Relaxed crystal structures

SrCaGe (Pnma), relaxed in r2SCAN:
{"group": "Pnma", "cell": {"a": 10.499, "b": 5.237, "c": 7.426}, "sites": [["Sr", "4c", 0.3718, 0.25, 0.9871], ["Ca", "4c", 0.3797, 0.25, 0.4883], ["Ge", "4c", 0.1246, 0.25, 0.2359]]}

RaCaGe (Pnma), relaxed in r2SCAN:
{"group": "Pnma", "cell": {"a": 8.817, "b": 5.168, "c": 9.233}, "sites": [["Ra", "4c", 0.0292, 0.25, 0.1743], ["Ca", "4c", 0.1395, 0.25, 0.5742], ["Ge", "4c", 0.2889, 0.25, 0.8903]]}

SrCaGe (Pnma), relaxed in r2SCAN:
{"group": "Pnma", "cell": {"a": 7.614, "b": 5.092, "c": 9.588}, "sites": [["Ca", "4c", 0.0094, 0.25, 0.1685], ["Sr", "4c", 0.1575, 0.25, 0.5825], ["Ge", "4c", 0.2334, 0.25, 0.9029]]}
